Relaxed structures: amorphous Si50H27N13B10 at 1.971 g/cm³

A learned potential made each cell by melting and quenching, and DFT then relaxed it at 0 K.

A cell of the glass, at a fixed density (B12H34N16Si62), relaxed in r2SCAN+rVV10:
124
Lattice="12.1508 0 0 0 12.1508 0 0 0 12.1508" pbc="T T T"
H 7.283 5.374 0.071
N 11.99 2.814 0.215
Si 4.066 7.535 0.301
Si 0.107 4.601 0.444
H 11.051 2.627 0.6
H 1.567 4.708 0.669
N 10.669 7.565 0.743
Si 6.133 8.683 0.687
H 11.402 12.049 0.722
Si 3.514 11.457 0.859
B 7.93 5.669 1.033
Si 3.207 1.686 1.101
N 0.884 9.168 1.156
Si 0.894 1.801 1.46
H 11.46 4.898 1.642
B 7.393 7.323 1.576
B 12.054 0.106 1.732
Si 9.495 6.719 1.686
H 3.445 7.456 1.652
Si 1.315 10.765 1.845
Si 7.282 12.111 1.822
Si 8.172 3.842 1.947
Si 11.736 8.34 1.936
Si 5.434 10.637 1.966
H 8.288 7.949 2.211
Si 6.682 2.085 2.485
H 0.822 2.809 2.571
H 10.973 9.402 2.62
Si 4.449 2.601 2.82
Si 6.855 5.827 2.848
N 11.94 7.081 3.079
Si 10.713 0.632 3.232
H 1.971 6.436 3.279
H 9.137 9.985 3.269
Si 9.831 2.958 3.405
B 10.463 6.638 3.418
Si 8.791 11.418 3.494
Si 4.927 4.794 3.625
B 0.828 6.254 3.582
H 3.858 5.807 3.728
H 7.854 5.883 3.947
Si 2.096 10.48 4.082
Si 4.436 10.918 4.105
H 9.854 7.348 4.184
Si 10.844 4.907 4.318
N 0.453 5.112 4.422
Si 3.941 1.1 4.582
Si 7.737 2.565 4.556
H 6.537 9.792 4.932
H 1.513 2.811 5.042
H 1.73 7.475 5.212
Si 1.777 0.296 5.329
H 2.884 4.794 5.332
H 7.71 7.766 5.283
Si 11.576 0.762 5.447
Si 1.527 4.23 5.449
Si 6.052 3.959 5.535
H 4.343 7.52 5.626
Si 1.381 8.86 5.596
H 10.428 8.24 5.674
B 5.652 10.102 5.679
H 5.374 11.31 5.702
Si 8.466 11.493 5.859
Si 9.938 4.571 6.383
Si 5.083 2.018 6.468
Si 11.395 8.997 6.496
Si 7.818 7.181 6.641
Si 4.658 8.639 6.579
Si 7.435 1.301 6.677
Si 10.597 2.414 6.849
Si 10.595 11.212 6.76
Si 7.676 4.91 6.864
H 1.747 6.379 7.063
N 1.15 4.221 7.167
H 9.153 7.517 7.2
Si 6.722 10.863 7.342
H 10.55 5.441 7.437
Si 2.659 9.39 7.477
Si 2.401 11.733 7.492
B 1.207 5.537 7.731
Si 0.349 2.913 8.018
Si 6.156 7.79 8.115
N 11.438 8.384 8.147
Si 3.645 1.393 8.275
Si 8.908 2.052 8.415
Si 0.704 0.348 8.864
H 5.735 6.58 8.868
N 2.166 8.479 8.903
Si 5.479 0.118 8.98
N 0.637 5.969 8.983
Si 7.596 9.403 9.001
Si 7.829 4.042 9.073
Si 0.602 7.746 9.115
Si 10.825 11.249 9.15
Si 10.063 8.881 9.193
H 5.218 3.561 9.353
N 0.002 3.577 9.627
H 4.335 8.188 9.632
H 7.685 6.862 9.802
B 0.078 5.007 9.924
N 8.992 5.078 9.899
H 9.926 4.709 10.03
B 8.8 6.475 9.973
B 3.192 8.356 9.963
B 2.532 1.866 10.11
B 6.183 3.564 10.096
N 9.858 7.44 10.206
Si 9.772 0.851 10.287
H 2.602 3.056 10.308
N 1.171 1.17 10.357
Si 6.29 1.628 10.635
Si 4.383 10.782 10.574
Si 11.92 2.17 10.659
N 0.199 8.137 10.747
H 6.047 4.301 11.043
Si 6.724 10.227 11.058
H 1.474 10.366 11.096
Si 4.076 1.064 11.193
N 11.703 5.471 11.23
Si 11.12 7.131 11.324
N 2.855 8.167 11.366
Si 7.822 0.132 11.657
Si 1.363 9.002 11.664
H 4.42 6.152 12.022

A cell of the glass, at a fixed density (B13H33N16Si62), relaxed in r2SCAN+rVV10:
124
Lattice="12.1694 0 0 0 12.1694 0 0 0 12.1694" pbc="T T T"
N 3.824 2.975 0.078
H 0.276 0.071 0.248
Si 11.344 8.618 0.366
H 9.522 2.034 0.577
H 2.892 6.187 0.73
Si 9.245 3.428 1.029
Si 10.519 6.483 0.96
Si 9.04 8.363 1.038
Si 3.365 12.109 1.03
N 5.421 5.066 1.103
H 7.779 3.493 1.232
Si 4.264 3.779 1.514
H 8.31 11.663 1.502
B 2.366 5.726 1.7
Si 3.443 9.837 1.767
H 7.48 6.476 1.946
Si 6.892 11.928 1.859
Si 5.784 9.848 2.071
H 11.576 1.685 2.207
N 2.829 4.488 2.228
H 1.458 6.31 2.217
B 11.935 9.339 2.194
Si 6.284 5.779 2.431
H 11.274 10.334 2.408
B 11.405 2.811 2.558
N 10.004 3.439 2.719
N 11.015 6.313 2.655
N 4.746 2.628 2.767
N 0.142 3.8 2.922
H 6.822 0.651 3.042
Si 3.817 1.135 3.036
Si 1.508 9.818 3.07
H 8.308 1.968 3.329
N 6.802 4.413 3.403
Si 11.194 7.9 3.418
Si 9.04 8.774 3.385
Si 1.742 3.942 3.522
Si 11.014 4.852 3.544
N 5.405 6.807 3.514
H 9.028 10.249 3.611
B 9.176 2.662 3.756
H 10.509 12.055 3.758
B 8.071 4.505 3.925
H 8.764 5.467 3.856
Si 6.113 8.394 3.864
Si 5.635 3.329 4.096
N 7.745 8.144 4.449
H 1.713 5.011 4.534
H 8.53 3.565 4.638
Si 1.788 11.59 4.59
Si 1.978 1.88 4.689
H 9.791 2.277 4.705
H 3.144 6.57 4.733
H 6.298 2.281 4.886
Si 4.532 6.093 4.852
N 12.009 7.736 4.987
Si 4.1 11.909 5.013
N 4.707 4.384 5.094
Si 10.531 12.114 5.242
Si 1.082 8.904 5.26
B 10.922 4.915 5.529
Si 5.291 9.908 5.6
H 11.945 4.376 5.928
H 8.556 11.008 5.942
H 9.941 4.41 6.03
H 7.183 5.552 6.033
Si 0.084 1.237 6.11
H 8.124 0.807 6.238
Si 11.102 6.759 6.154
Si 8.063 8.171 6.161
N 5.267 6.807 6.253
Si 0.095 10.899 6.287
Si 3.591 1.608 6.362
N 9.641 7.762 6.537
B 8.963 12.148 6.486
H 2.617 5.696 6.61
B 6.574 6.383 6.656
Si 4.36 3.799 6.775
Si 7.252 10.36 6.826
Si 4.504 8.136 7.15
H 1.793 4.064 7.349
Si 2.27 8.679 7.297
H 7.445 2.938 7.367
B 2.752 4.821 7.444
N 11.627 7.061 7.818
Si 10.305 8.186 8.104
Si 6.22 3.172 8.2
Si 11.559 1.623 8.428
Si 9.756 12.129 8.416
Si 3.206 0.734 8.454
Si 11.235 10.306 8.461
Si 6.855 6.871 8.61
Si 3.042 10.573 8.587
Si 0.885 7.39 8.77
B 5.191 7.879 9.014
Si 6.883 11.331 8.957
Si 5.497 1.091 9.158
Si 11.134 3.865 9.268
Si 2.4 5.632 9.268
Si 5.155 9.789 9.388
Si 1.423 1.623 9.782
Si 7.026 4.744 9.815
Si 8.784 7.355 9.778
B 8.515 11.883 10.022
H 4.233 3.051 10.067
Si 1.118 3.953 10.284
Si 9.35 5.055 10.321
Si 0.06 9.073 10.308
Si 4.065 6.918 10.43
H 8.229 0.755 10.574
Si 2.013 10.237 10.648
H 8.973 11.03 10.747
N 5.377 1.331 10.95
B 4.515 2.468 11.091
Si 1.562 0.137 11.663
Si 5.814 5.859 11.666
Si 7.376 7.934 11.668
H 1.073 4.063 11.778
Si 3.529 8.859 11.775
Si 5.802 9.788 11.798
H 2.995 3.477 11.915
H 11.247 4.262 12.055
B 10.159 4.798 12.143
Si 5.499 0.054 12.164

A cell of the glass, at a fixed density (B12H34N16Si62), relaxed in r2SCAN+rVV10:
124
Lattice="12.1508 0 0 0 12.1508 0 0 0 12.1508" pbc="T T T"
Si 11.694 6.601 0.013
Si 1.685 7.617 0.123
H 10.82 1.059 0.364
Si 2.195 0.204 0.508
Si 8.341 2.192 0.461
Si 9.969 8.22 0.477
Si 3.095 5.821 0.566
Si 6.385 0.711 0.9
H 0.72 4.131 1.045
H 5.816 5.027 1.069
Si 5.246 6.419 1.066
H 3.185 11.363 1.061
Si 3.21 2.22 1.307
H 2.174 9.632 1.3
Si 0.127 11.528 1.333
N 1.89 8.678 1.504
Si 6.499 9.518 1.632
H 0.433 2.282 1.742
B 11.02 0.888 1.833
Si 1.996 4.187 1.825
Si 8.182 6.128 1.892
Si 7.858 11.291 1.887
N 11.643 2.181 2.111
Si 10.602 6.213 2.093
Si 8.525 3.154 2.54
H 0.512 10.746 2.533
Si 10.8 3.571 2.65
Si 4.945 1.464 2.69
Si 6.357 7.512 2.802
B 1.807 8.316 2.857
Si 10.287 8.316 2.979
Si 9.56 0.185 3.146
H 5.641 2.712 3.103
H 1.518 7.185 3.14
H 11.51 9.17 3.055
B 7.563 4.731 3.173
H 6.375 4.669 3.301
H 2.039 9.125 3.709
H 4.678 11.056 3.682
H 10.193 11.258 3.969
B 5.018 0.01 4.078
B 9.155 1.95 4.053
Si 1.165 4.196 4.055
N 11.532 4.204 4.093
H 2.11 0.546 4.24
H 8.198 4.969 4.168
H 6.211 0.031 4.331
H 1.628 2.891 4.58
H 4.06 6.654 4.602
H 1.712 5.318 4.838
H 4.405 3.672 4.963
Si 5.419 7.118 5.023
H 0.458 11.751 4.998
B 1.634 11.918 5.031
Si 9.307 8.504 5.207
N 9.537 2.553 5.254
Si 10.446 4.066 5.472
H 5.226 8.533 5.48
H 6.531 4.845 5.633
H 11.993 10.093 5.589
Si 3.999 0.157 5.829
N 9.742 5.536 5.922
N 10.952 8.126 5.881
N 2.525 11.287 5.947
B 12.101 8.984 6.007
H 6.062 2.396 6.217
B 6.481 5.903 6.219
Si 8.311 6.571 6.199
H 8.876 11.653 6.168
Si 4.71 3.012 6.26
N 3.51 1.75 6.495
Si 8.245 10.34 6.515
H 10.931 0.675 6.664
N 1.206 8.612 6.657
H 1.26 1.458 6.815
Si 10.146 1.93 6.799
B 2.178 2.235 6.848
Si 10.802 6.624 6.769
N 11.159 3.362 6.9
N 0.179 5.867 6.983
Si 5.9 11.091 7.114
N 1.843 3.618 7.233
Si 2.218 10.031 7.153
Si 1.285 7.093 7.542
N 4.576 4.114 7.579
Si 0.253 4.232 7.653
N 2.843 6.398 7.676
Si 3.021 4.672 7.949
Si 5.9 5.211 8.03
Si 4.376 9.547 8.086
Si 9.246 7.263 8.345
Si 8.613 1.776 8.575
Si 9.175 9.591 8.634
Si 3.824 7.371 8.813
H 0.747 7.4 8.91
Si 6.854 0.169 8.955
Si 7.575 3.865 9.178
Si 1.166 10.517 9.199
N 0.146 4.309 9.395
H 2.723 1.2 9.605
H 11.613 1.723 9.627
N 2.649 4.458 9.622
Si 11.021 10.785 9.598
B 5.15 6.172 9.681
Si 9.044 5.569 9.948
Si 10.369 0.954 9.962
B 1.378 4.165 10.141
Si 7.741 10.559 10.229
Si 2.348 8.684 10.265
Si 4.068 10.294 10.338
Si 2.5 12.079 10.354
Si 11.126 4.812 10.608
Si 3.941 4.915 10.683
Si 5.572 0.91 10.821
Si 6.021 7.222 11.141
Si 6.784 3.179 11.295
H 1.282 3.865 11.301
Si 5.996 9.533 11.416
Si 4.521 2.83 11.581
H 10.939 3.682 11.565
Si 8.219 6.806 11.782
B 9.761 1.076 11.857
Si 11.005 10.228 11.925
Si 8.976 11.379 12.01

A cell of the glass, at a fixed density (B12H32N16Si60), relaxed in r2SCAN+rVV10:
120
Lattice="12.0391 0 0 0 12.0391 0 0 0 12.0391" pbc="T T T"
H 6.497 6.506 0.208
H 1.122 1.965 0.404
H 2.413 3.941 0.507
Si 5.203 5.81 0.495
H 6.975 2.007 0.568
H 10.116 9.069 0.587
N 9.689 0.559 0.677
Si 3.968 0.974 0.736
B 10.423 1.782 0.74
H 11.5 4.313 0.752
Si 2.237 2.601 1.152
Si 3.551 7.363 1.224
B 6.719 1.32 1.526
Si 0.901 9.254 1.616
Si 3.378 10.858 1.562
H 10.943 2.135 1.747
H 8.823 3.893 1.73
B 10.079 9.612 1.663
N 5.415 0.83 1.765
H 7.788 8.426 2.049
H 9.909 6.009 2.092
N 11.44 10.182 2.127
N 8.859 10.38 2.083
Si 9.13 0.019 2.239
H 0.508 0.503 2.193
B 7.682 9.629 2.218
H 3.776 3.914 2.343
H 0.349 5.392 2.345
N 7.718 0.94 2.501
Si 5.049 4.644 2.529
N 2.654 6.637 2.525
N 0.223 7.984 2.533
H 10.026 8.493 2.484
N 6.319 10.049 2.474
N 2.086 10.17 2.52
Si 5.439 8.551 2.631
Si 9.493 4.742 2.761
Si 5.262 11.418 2.761
Si 0.985 6.551 2.993
B 11.163 8.85 3.028
Si 11.835 11.628 3.13
Si 1.495 3.02 3.407
N 10.29 0.327 3.511
H 2.113 4.352 3.624
N 4.765 5.981 3.656
B 3.501 6.627 3.703
Si 11.217 3.668 4.009
Si 7.599 1.702 4.077
Si 6.199 3.58 4.225
H 10.917 9.069 4.185
Si 6.145 6.942 4.261
Si 1.725 10.7 4.254
Si 7.834 5.223 4.401
N 5.164 11.726 4.466
Si 9.894 1.734 4.55
N 1.042 6.352 4.711
H 10.005 7.262 4.986
Si 3.596 11.953 5.227
Si 2.726 2.08 5.267
Si 6.673 0.012 5.354
Si 2.477 7.113 5.393
Si 11.814 5.489 5.553
Si 7.776 10.062 5.667
Si 4.421 3.724 5.925
B 10.315 6.725 6.028
Si 1.97 9.231 6.338
Si 8.923 5.378 6.449
Si 9.913 10.143 6.466
Si 5.66 7.274 6.592
Si 9.406 1.368 6.822
Si 1.018 1.69 6.856
Si 3.731 5.904 6.915
Si 11.261 12.001 7.047
Si 0.236 3.895 7.205
Si 6.03 9.506 7.232
Si 3.837 10.547 7.206
Si 7.064 1.077 7.404
Si 9.972 3.508 7.394
Si 10.465 8.136 7.482
Si 5.636 2.936 7.735
Si 7.337 6.237 7.853
Si 0.577 8.721 8.335
H 8.059 7.328 8.778
B 8.978 8.405 8.926
Si 11.864 10.827 9.023
Si 1.633 2.18 9.121
B 0.823 4.023 9.138
N 9.761 3.578 9.237
Si 6.373 4.62 9.192
Si 3.215 6.687 9.164
H 4.33 7.717 9.215
Si 7.382 9.728 9.178
Si 3.995 2.366 9.309
H 11.037 1.361 9.435
H 1.713 4.794 9.382
Si 7.241 0.116 9.546
H 8.88 4.036 9.496
H 10.659 6.001 9.455
Si 3.547 11.192 9.545
B 1.478 7.535 9.828
Si 11.17 4.69 9.931
H 10.681 10.678 9.932
H 9.335 8.091 10.039
Si 1.455 0.053 10.097
Si 9.924 2.027 10.118
H 0.653 6.69 10.057
H 7.309 3.999 10.188
N 8.622 0.915 10.394
H 3.802 3.719 10.449
Si 4.471 5.153 10.405
H 6.678 9.169 10.376
Si 5.016 0.726 10.546
Si 3.779 9.826 11.488
N 10.467 2.643 11.646
H 5.077 9.087 11.564
H 1.293 11.932 11.581
B 8.749 0.249 11.669
Si 2.014 8.389 11.661
B 11.026 3.959 11.754
H 7.944 11.417 11.889

A cell of the glass, at a fixed density (B13H33N16Si62), relaxed in r2SCAN+rVV10:
124
Lattice="12.1694 0 0 0 12.1694 0 0 0 12.1694" pbc="T T T"
Si 10.414 0.535 0.073
N 3.411 5.238 0.12
N 8.475 6.581 0.145
N 10.394 4.499 0.15
B 5.753 1.533 0.289
N 1.853 7.409 0.335
Si 9.762 7.66 0.473
B 2.824 0.021 0.631
B 11.469 5.384 0.636
N 11.284 6.826 0.596
Si 0.316 8.087 0.559
N 6.104 4.858 0.823
Si 0.861 3.108 0.941
N 0.649 4.844 0.942
Si 7.105 6.225 1.147
H 6.212 7.42 1.102
Si 4.455 4.932 1.481
Si 7.17 10.83 1.512
H 4.248 3.476 1.808
Si 6.719 0.904 1.908
N 9.599 8.409 2.031
N 0.224 9.02 2.031
Si 3.355 9.445 2.011
Si 10.651 11.81 2.153
Si 2.419 11.604 2.506
N 0.895 2.301 2.605
H 10.892 3.55 2.631
H 6.683 3.851 2.625
Si 10.818 9.491 2.633
N 7.792 6.205 2.743
H 2.274 8.481 2.822
B 1.354 9.412 2.846
Si 8.907 1.005 2.927
Si 0.421 0.583 3.015
H 9.379 4.212 2.956
Si 8.517 7.699 3.228
N 10.335 4.103 3.265
Si 7.053 9.472 3.39
H 2.792 6.749 3.497
N 6.737 4.122 3.604
Si 3.952 5.825 3.58
B 7.327 5.386 3.841
H 3.079 3.292 3.91
H 0.755 5.613 3.949
Si 5.785 1.086 3.969
H 5.121 6.646 4.017
Si 4.793 9.527 3.969
H 1.228 9.699 4.009
H 10.835 9.369 4.118
Si 1.359 3.149 4.183
Si 4.041 11.758 4.271
B 10.879 4.69 4.418
H 9.269 7.504 4.482
Si 5.605 3.326 4.682
B 3.746 4.132 4.659
B 0.372 4.759 4.741
H 7.442 5.771 4.974
Si 9.63 1.277 5.094
H 10.067 5.28 5.1
Si 11.944 0.187 5.349
Si 7.859 10.243 5.418
Si 7.385 0.299 5.49
H 3.223 4.246 5.734
H 0.769 4.99 5.866
Si 1.54 1.574 6.122
Si 4.619 8.481 6.125
H 3.842 7.209 6.182
Si 3.593 0.144 6.548
H 8.963 6.719 6.536
Si 9.646 9.344 6.631
Si 8.975 2.656 6.817
Si 6.654 3.246 6.79
Si 6.933 8.594 6.818
Si 11.631 10.603 7.14
Si 5.824 1.09 7.17
B 8.732 7.651 7.263
Si 3.98 10.147 7.758
H 11.034 5.197 7.857
Si 0.326 2.223 8.037
Si 10.694 3.756 7.952
H 3.411 3.365 8.057
H 6.468 6.104 8.174
H 0.686 7.726 8.29
H 8.883 7.41 8.44
Si 9.129 0.967 8.532
Si 6.222 10.063 8.461
Si 6.228 4.687 8.571
H 3.271 5.694 8.624
Si 11.35 0.206 8.672
Si 0.502 9.122 8.81
Si 6.968 0.071 8.887
Si 3.888 4.391 9.024
H 9.306 9.937 9.128
H 1.131 2.66 9.224
H 3.514 1.315 9.382
Si 2.694 9.507 9.718
Si 9.647 2.798 9.839
H 1.486 6.139 9.775
H 0.702 4.745 10.231
Si 7.634 3.953 10.34
H 9.963 6.056 10.259
H 6.245 7.418 10.409
Si 6.588 8.863 10.394
B 3.381 0.859 10.477
Si 8.773 9.631 10.509
N 1.164 5.584 10.556
Si 11.648 9.363 10.947
Si 12.072 11.733 10.868
Si 6.549 0.282 11.133
Si 3.646 11.192 11.145
Si 3.619 3.807 11.314
Si 9.182 5.352 11.308
N 10.026 8.768 11.332
B 1.823 12.167 11.375
B 2.613 1.47 11.829
H 4.397 7.588 11.847
Si 8.514 11.515 11.811
Si 10.879 2.845 11.913
Si 5.956 3.422 11.898
Si 5.702 10.354 11.911
Si 3.17 8.394 11.965
B 4.23 0.889 12.111
N 2.278 2.827 12.09
Si 1.791 5.731 12.141

A cell of the glass, at a fixed density (B12H34N16Si62), relaxed in r2SCAN+rVV10:
124
Lattice="12.1508 0 0 0 12.1508 0 0 0 12.1508" pbc="T T T"
Si 6.402 1.376 0.154
H 10.419 5.382 0.278
H 7.353 8.067 0.685
Si 1.224 1.757 0.78
Si 10.206 9.4 0.818
Si 6.646 11.277 0.776
B 7.578 5.169 0.943
Si 0.549 4.037 0.974
B 2.131 5.52 1.026
Si 1.505 9.222 1.112
H 6.537 4.582 1.235
B 10.137 4.674 1.208
Si 4.018 6.695 1.167
Si 3.399 1.047 1.267
Si 4.373 11 1.277
N 8.766 4.426 1.427
H 10.344 1.132 1.469
H 7.431 6.363 1.718
Si 0.945 7.002 1.738
H 2.634 4.759 1.831
Si 11.925 10.669 1.872
N 11.23 4.104 2.018
Si 3.643 8.956 2.037
Si 8.233 10.084 2.008
Si 11.682 0.934 2.102
Si 10.887 7.583 2.093
Si 6.309 2.346 2.282
H 5.092 3.203 2.36
H 9.816 6.647 2.541
H 7.5 8.867 2.461
H 3.597 1.594 2.639
H 8.505 0.674 2.861
Si 8.007 3.787 2.851
H 6.11 1.236 3.257
Si 7.112 5.968 3.279
Si 4.748 6.027 3.357
Si 10.899 3.408 3.603
N 8.838 10.711 3.55
N 11.671 1.83 3.652
Si 11.7 9.178 3.664
B 8.741 12.129 3.805
N 9.217 3.134 3.869
Si 1.41 7.71 3.894
Si 3.714 8.001 4.174
H 5.899 10.898 4.324
Si 9.571 9.513 4.603
Si 8.501 7.326 4.695
H 7.089 2.652 5.014
N 11.237 4.455 4.983
H 2.05 11.175 5.02
N 8.869 0.6 5.104
B 2.537 0.113 5.192
Si 12.138 1.101 5.167
Si 8.504 2.321 5.211
Si 4.237 4.52 5.166
H 11.758 11.831 5.181
N 3.957 0.263 5.321
N 1.708 1.27 5.305
B 4.517 1.606 5.316
N 3.709 2.804 5.264
H 5.69 1.706 5.417
Si 10.542 6.074 5.455
B 2.297 2.573 5.595
Si 5.101 11.099 5.575
Si 0.603 6.834 5.8
N 1.526 3.65 6.177
Si 4.626 8.831 6.154
N 9.497 10.202 6.207
Si 6.642 7.479 6.32
N 11.437 2.039 6.446
Si 11.977 3.677 6.367
Si 2.277 5.228 6.377
Si 8.745 11.744 6.523
Si 6.072 5.166 6.618
H 0.776 8 6.723
N 8.842 2.828 6.836
Si 6.539 11.782 7.232
H 0.357 11.821 7.367
Si 9.759 9.116 7.526
H 6.45 1.08 7.578
Si 10.141 1.914 7.577
Si 8.106 4.254 7.561
H 3.146 1.211 7.723
Si 10.002 5.648 7.689
N 11.456 4.548 7.791
N 9.553 0.33 7.871
H 4.324 3.172 8.084
Si 3.481 8.266 8.208
Si 7.725 8.357 8.208
Si 3.078 5.933 8.493
Si 4.919 4.461 8.552
Si 1.16 11.877 8.626
B 2.589 1.095 8.791
Si 11.613 8.593 8.753
H 10.469 2.45 8.908
Si 1.575 9.575 8.883
B 12.045 4.796 9.049
Si 7.225 10.554 9.044
H 2.02 2.118 9.134
H 5.386 0.658 9.434
Si 8.832 0.103 9.467
H 0.733 4.154 9.597
H 2.114 5.903 9.628
Si 6.968 4.038 9.651
Si 11.005 6.508 9.674
H 0.097 11.877 9.692
Si 4.052 0.741 10.118
Si 8.082 7.75 10.386
Si 4.256 8.175 10.471
H 9.889 11.867 10.452
Si 7.907 2.054 10.652
Si 10.238 8.494 10.751
Si 6.248 9.868 11.028
Si 2.24 9.175 11.061
Si 3.983 10.729 11.126
H 9.176 2.612 11.222
Si 6.918 5.84 11.305
H 0.879 1.447 11.51
H 4.325 2.916 11.721
B 5.254 6.952 11.71
B 4.472 1.709 11.85
H 12.126 4.278 11.783
B 6.645 7.978 11.876
H 2.25 5.23 12.008
